Relaxed structures: Ag3Sn with In on 1 of 6 Sn sites

The cell and atoms relaxed within their starting symmetry. The learned potential PET-MAD chose the sites of any additives.

The crystal (Ag18InSn5), relaxed in r2SCAN:
24
Lattice="7.0729 0.0041 -0.0089 3.2542 6.971 0.0098 0.562 1.6051 9.1264" pbc="T T T"
Ag 4.546 5.066 0.266
Ag 2.278 3.173 0.539
In 6.43 2.897 1.003
Ag 4.169 1.014 1.258
Ag 1.277 0.695 1.776
Sn 9.341 5.777 2.03
Ag 6.407 5.482 2.505
Ag 4.167 3.592 2.77
Ag 8.344 3.29 3.295
Ag 6.11 1.396 3.551
Sn 3.173 1.109 4.038
Ag 4.16 6.188 4.305
Ag 8.361 5.877 4.823
Sn 6.088 3.989 5.073
Ag 3.151 3.701 5.555
Ag 0.903 1.802 5.823
Ag 5.112 1.505 6.35
Ag 6.112 6.574 6.616
Sn 3.166 6.284 7.103
Ag 7.973 4.405 7.35
Ag 5.107 4.09 7.881
Sn 2.835 2.203 8.123
Ag 6.976 1.932 8.605
Ag 7.975 6.982 8.869
